Relaxed structures: C2/m As2Te3(001) on Cmc21 K2Se3(100)

5 cells of As2Te3(001) on 2 of K2Se3(100), with [150] along [01-1]; the film is strained by +3.4% and +3.0% in the plane and −3.0% along its normal. The learned potential PET-MAD placed the film on the substrate, for up to three pairs of terminations. DFT then relaxed up to 6 Å on each side of the interface, with the rest of the substrate held and the rest of the film rigid, and the same atoms of each slab alone.

The interface (60 As, 48 K, 72 Se and 90 Te atoms), relaxed in r2SCAN+rVV10:
270
Lattice="7.5783 10.3607 0 -7.5783 10.3607 0 0 0 67.2" pbc="T T F"
Se -0.867 8.286 7.623
Se -4.654 12.436 7.619
Se 2.925 12.436 7.619
Se -0.867 18.647 7.623
K -5.678 9.483 9.204
K 1.901 9.483 9.204
K -1.881 11.24 9.197
K 5.698 11.24 9.197
Se 1.428 2.34 9.412
Se -2.356 8.02 9.422
Se 5.223 8.02 9.422
Se 1.428 12.701 9.412
K 0.114 5.936 9.628
K -3.683 14.785 9.626
K 3.895 14.785 9.626
K 0.114 16.297 9.628
Se -1.1 8.692 11.343
Se -4.904 12.032 11.342
Se 2.674 12.032 11.342
Se -1.1 19.053 11.343
Se -1.112 3.442 11.373
Se -4.894 6.922 11.379
Se 2.684 6.922 11.379
Se -1.112 13.803 11.373
K 0.018 0.86 13.258
K 1.68 4.153 13.258
K -2.109 6.208 13.258
Se 1.249 7.36 13.258
K -3.771 9.501 13.258
K 3.807 9.501 13.258
K 0.018 11.221 13.258
Se -2.54 13.362 13.258
Se 5.038 13.362 13.258
K 1.68 14.514 13.258
K -2.109 16.568 13.258
Se 1.249 17.72 13.258
Se -1.134 3.532 15.124
Se -4.923 6.828 15.124
Se 2.656 6.828 15.124
Se -1.134 13.893 15.124
Se -1.134 8.713 15.204
Se -4.923 12.009 15.204
Se 2.656 12.009 15.204
Se -1.134 19.073 15.204
Se 1.249 2.179 17.07
K 0.018 6.04 17.07
Se -2.54 8.181 17.07
Se 5.038 8.181 17.07
K -5.898 9.333 17.07
K 1.68 9.333 17.07
K -2.109 11.388 17.07
K 5.469 11.388 17.07
Se 1.249 12.54 17.07
K -3.771 14.681 17.07
K 3.807 14.681 17.07
K 0.018 16.401 17.07
Se -1.134 8.713 18.937
Se -4.923 12.009 18.937
Se 2.656 12.009 18.937
Se -1.134 19.073 18.937
Se -1.134 3.532 19.017
Se -4.923 6.828 19.017
Se 2.656 6.828 19.017
Se -1.134 13.893 19.017
K 0.018 0.86 20.883
K 1.68 4.153 20.883
K -2.109 6.208 20.883
Se 1.249 7.36 20.883
K -3.771 9.501 20.883
K 3.807 9.501 20.883
K 0.018 11.221 20.883
Se -2.54 13.362 20.883
Se 5.038 13.362 20.883
K 1.68 14.514 20.883
K -2.109 16.568 20.883
Se 1.249 17.72 20.883
Se -1.134 3.532 22.75
Se -4.923 6.828 22.75
Se 2.656 6.828 22.75
Se -1.134 13.893 22.75
Se -1.134 8.713 22.829
Se -4.923 12.009 22.829
Se 2.656 12.009 22.829
Se -1.134 19.073 22.829
Se 1.249 2.179 24.696
K 0.018 6.04 24.696
Se -2.54 8.181 24.696
Se 5.038 8.181 24.696
K -5.898 9.333 24.696
K 1.68 9.333 24.696
K -2.109 11.388 24.696
K 5.469 11.388 24.696
Se 1.249 12.54 24.696
K -3.771 14.681 24.696
K 3.807 14.681 24.696
K 0.018 16.401 24.696
Se -1.085 3.53 26.532
Se -1.068 8.663 26.524
Se -1.082 13.904 26.533
Se -4.931 6.816 26.588
Se 2.728 6.832 26.581
Se 2.674 12.046 26.596
Se -4.891 12.062 26.57
Se -1.093 19.019 26.58
Se -2.316 12.947 28.303
K -2.034 6.242 28.431
K -3.655 9.639 28.361
Se 1.442 7.407 28.512
K 3.961 9.5 28.515
K 0.299 10.695 28.512
Se 5.245 13.359 28.471
Se 1.383 17.867 28.508
K 0.108 0.835 28.557
K 2.064 4.254 28.668
K -1.858 16.35 28.665
K 1.999 14.659 28.86
Se -0.708 13.155 30.113
Se -0.825 3.816 30.156
Se 2.939 6.979 30.305
Se -4.629 7.273 30.269
As -2.154 10.246 31.898
As -2.122 14.474 31.91
As -2.14 6.061 31.954
As 5.392 8.3 32.046
As 5.397 12.306 31.982
Te 0.325 10.224 32.639
Te 0.331 6.063 32.745
Te 0.302 1.849 32.798
Te 0.343 14.513 32.779
Te 0.306 18.602 32.852
Te -3.185 12.356 33.29
Te -3.152 8.212 33.404
Te 4.362 14.374 33.391
Te 4.35 6.303 33.491
Te 4.343 10.295 33.54
As -0.446 8.204 34.636
As -0.459 4.088 34.7
As 7.102 10.288 34.712
As -0.442 12.37 34.654
As -0.545 16.593 34.735
Te 2.055 4.064 35.713
Te -5.523 10.293 35.73
Te 2.052 12.352 35.716
Te 2.041 16.502 35.725
Te 2.064 8.218 35.754
Te -1.453 2.016 36.45
Te -1.442 6.131 36.364
Te -1.426 10.273 36.355
Te -1.448 14.359 36.37
Te -1.453 18.537 36.519
As 1.096 1.971 37.441
As 1.096 6.115 37.441
As 1.096 10.259 37.441
As 1.096 14.404 37.441
As 1.096 18.548 37.441
Te 3.776 6.181 38.887
Te -3.802 8.253 38.887
Te 3.776 10.325 38.887
Te -3.802 12.397 38.887
Te 3.776 14.47 38.887
Te 0.235 4.072 39.323
Te 0.235 8.216 39.323
Te -7.343 10.288 39.323
Te 0.235 12.36 39.323
Te 0.235 16.505 39.323
As 2.677 4.091 40.333
As 2.677 8.235 40.333
As -4.901 10.307 40.333
As 2.677 12.379 40.333
As 2.677 16.524 40.333
As -1.257 1.95 41.525
As -1.257 6.094 41.525
As -1.257 10.239 41.525
As -1.257 14.383 41.525
As -1.257 18.527 41.525
Te 1.184 1.977 42.545
Te 1.184 6.121 42.545
Te 1.184 10.265 42.545
Te 1.184 14.41 42.545
Te 1.184 18.554 42.545
Te -2.344 4.01 42.981
Te -2.344 8.154 42.981
Te 5.234 10.226 42.981
Te -2.344 12.298 42.981
Te -2.344 16.443 42.981
As 0.331 4.061 44.415
As 0.331 8.206 44.415
As -7.247 10.278 44.415
As 0.331 12.35 44.415
As 0.331 16.494 44.415
Te 2.905 4.083 45.428
Te 2.905 8.227 45.428
Te -4.673 10.299 45.428
Te 2.905 12.371 45.428
Te 2.905 16.516 45.428
Te -0.638 1.967 46.125
Te -0.638 6.112 46.125
Te -0.638 10.256 46.125
Te -0.638 14.4 46.125
Te -0.638 18.545 46.125
As 1.933 6.115 47.128
As -5.645 8.187 47.128
As 1.933 10.259 47.128
As -5.645 12.331 47.128
As 1.933 14.404 47.128
Te -2.965 4.109 48.575
Te -2.965 8.253 48.575
Te 4.613 10.325 48.575
Te -2.965 12.397 48.575
Te -2.965 16.542 48.575
Te 1.073 4.072 49.011
Te 1.073 8.216 49.011
Te -6.505 10.288 49.011
Te 1.073 12.36 49.011
Te 1.073 16.505 49.011
As -4.064 6.163 50.021
As 3.515 8.235 50.021
As -4.064 10.307 50.021
As 3.515 12.379 50.021
As -4.064 14.451 50.021
As -0.419 1.95 51.213
As -0.419 6.094 51.213
As -0.419 10.239 51.213
As -0.419 14.383 51.213
As -0.419 18.527 51.213
Te 2.022 6.121 52.233
Te -5.556 8.193 52.233
Te 2.022 10.265 52.233
Te -5.556 12.337 52.233
Te 2.022 14.41 52.233
Te -1.506 4.01 52.669
Te -1.506 8.154 52.669
Te 6.072 10.226 52.669
Te -1.506 12.298 52.669
Te -1.506 16.443 52.669
As 1.169 4.061 54.102
As 1.169 8.206 54.102
As -6.41 10.278 54.102
As 1.169 12.35 54.102
As 1.169 16.494 54.102
Te -3.847 6.129 55.108
Te 3.731 8.201 55.108
Te -3.847 10.274 55.108
Te 3.731 12.346 55.108
Te -3.847 14.418 55.108
Te 0.229 1.984 55.836
Te 0.229 6.128 55.836
Te 0.229 10.272 55.836
Te 0.229 14.417 55.836
Te 0.229 18.561 55.836
As 2.776 6.127 56.845
As -4.802 8.199 56.845
As 2.776 10.271 56.845
As -4.802 12.343 56.845
As 2.776 14.415 56.845
Te -2.053 4.06 58.169
Te -2.053 8.204 58.169
Te 5.525 10.277 58.169
Te -2.053 12.349 58.169
Te -2.053 16.493 58.169
Te 2.017 4.056 58.773
Te 2.017 8.2 58.773
Te -5.561 10.272 58.773
Te 2.017 12.344 58.773
Te 2.017 16.488 58.773
As -3.092 6.131 59.578
As 4.486 8.203 59.578
As -3.093 10.275 59.578
As 4.486 12.347 59.578
As -3.093 14.419 59.578

The strained slab of C2/m As2Te3(001) alone (60 As and 90 Te atoms), relaxed in r2SCAN+rVV10:
150
Lattice="7.5783 10.3607 0 -7.5783 10.3607 0 0 0 40.96" pbc="T T F"
As -2.225 6.138 6.701
As 5.351 8.207 6.701
As -2.225 10.282 6.701
As 5.351 12.353 6.701
As -2.226 14.427 6.7
Te 0.243 1.997 7.457
Te 0.244 6.142 7.458
Te 0.245 10.287 7.458
Te 0.244 14.431 7.456
Te 0.243 18.575 7.457
Te 4.353 6.135 8.181
Te -3.222 8.209 8.181
Te 4.356 10.279 8.18
Te -3.222 12.353 8.18
Te 4.357 14.425 8.18
As -0.476 4.058 9.394
As -0.477 8.203 9.394
As 7.101 10.275 9.393
As -0.478 12.348 9.393
As -0.479 16.491 9.393
Te 2.043 4.061 10.43
Te 2.042 8.205 10.43
Te -5.537 10.277 10.43
Te 2.041 12.349 10.429
Te 2.041 16.494 10.429
Te -1.45 1.993 11.124
Te -1.45 6.137 11.123
Te -1.45 10.283 11.123
Te -1.451 14.426 11.124
Te -1.45 18.57 11.124
As 1.091 1.971 12.15
As 1.091 6.115 12.15
As 1.091 10.26 12.15
As 1.091 14.404 12.15
As 1.091 18.548 12.15
Te 3.772 6.181 13.597
Te -3.807 8.254 13.597
Te 3.772 10.326 13.597
Te -3.807 12.398 13.597
Te 3.772 14.47 13.597
Te 0.231 4.072 14.032
Te 0.231 8.216 14.032
Te -7.347 10.289 14.032
Te 0.231 12.361 14.032
Te 0.231 16.505 14.032
As 2.673 4.091 15.042
As 2.673 8.236 15.042
As -4.905 10.308 15.042
As 2.673 12.38 15.042
As 2.673 16.524 15.042
As -1.261 1.95 16.235
As -1.261 6.095 16.235
As -1.261 10.239 16.235
As -1.261 14.383 16.235
As -1.261 18.528 16.235
Te 1.18 1.977 17.254
Te 1.18 6.121 17.254
Te 1.18 10.266 17.254
Te 1.18 14.41 17.254
Te 1.18 18.554 17.254
Te -2.348 4.01 17.69
Te -2.348 8.154 17.69
Te 5.23 10.227 17.69
Te -2.348 12.299 17.69
Te -2.348 16.443 17.69
As 0.327 4.062 19.124
As 0.327 8.206 19.124
As -7.251 10.278 19.124
As 0.327 12.35 19.124
As 0.327 16.495 19.124
Te 2.901 4.083 20.138
Te 2.901 8.228 20.138
Te -4.678 10.3 20.138
Te 2.901 12.372 20.138
Te 2.901 16.516 20.138
Te -0.642 1.968 20.834
Te -0.642 6.112 20.834
Te -0.642 10.256 20.834
Te -0.642 14.401 20.834
Te -0.642 18.545 20.834
As 1.929 6.115 21.838
As -5.649 8.188 21.838
As 1.929 10.26 21.838
As -5.649 12.332 21.838
As 1.929 14.404 21.838
Te -2.969 4.109 23.284
Te -2.969 8.254 23.284
Te 4.609 10.326 23.284
Te -2.969 12.398 23.284
Te -2.969 16.542 23.284
Te 1.069 4.072 23.72
Te 1.069 8.216 23.72
Te -6.51 10.289 23.72
Te 1.069 12.361 23.72
Te 1.069 16.505 23.72
As -4.068 6.163 24.73
As 3.51 8.236 24.73
As -4.068 10.308 24.73
As 3.51 12.38 24.73
As -4.068 14.452 24.73
As -0.424 1.95 25.922
As -0.424 6.095 25.922
As -0.424 10.239 25.922
As -0.424 14.383 25.922
As -0.424 18.528 25.922
Te 2.018 6.121 26.942
Te -5.561 8.194 26.942
Te 2.018 10.266 26.942
Te -5.561 12.338 26.942
Te 2.018 14.41 26.942
Te -1.511 4.01 27.378
Te -1.511 8.154 27.378
Te 6.068 10.227 27.378
Te -1.511 12.299 27.378
Te -1.511 16.443 27.378
As 1.164 4.062 28.812
As 1.164 8.206 28.812
As -6.414 10.278 28.812
As 1.164 12.35 28.812
As 1.164 16.495 28.812
Te -3.852 6.13 29.817
Te 3.727 8.202 29.817
Te -3.852 10.274 29.817
Te 3.727 12.346 29.817
Te -3.852 14.418 29.817
Te 0.225 1.984 30.545
Te 0.225 6.129 30.545
Te 0.225 10.273 30.545
Te 0.225 14.417 30.545
Te 0.225 18.561 30.545
As 2.772 6.127 31.555
As -4.807 8.199 31.555
As 2.772 10.271 31.555
As -4.807 12.343 31.555
As 2.772 14.415 31.555
Te -2.057 4.06 32.879
Te -2.057 8.205 32.879
Te 5.521 10.277 32.879
Te -2.057 12.349 32.879
Te -2.057 16.493 32.879
Te 2.013 4.056 33.482
Te 2.013 8.2 33.482
Te -5.566 10.272 33.482
Te 2.013 12.344 33.482
Te 2.013 16.489 33.482
As -3.097 6.131 34.287
As 4.481 8.203 34.287
As -3.097 10.275 34.287
As 4.481 12.347 34.287
As -3.097 14.42 34.287
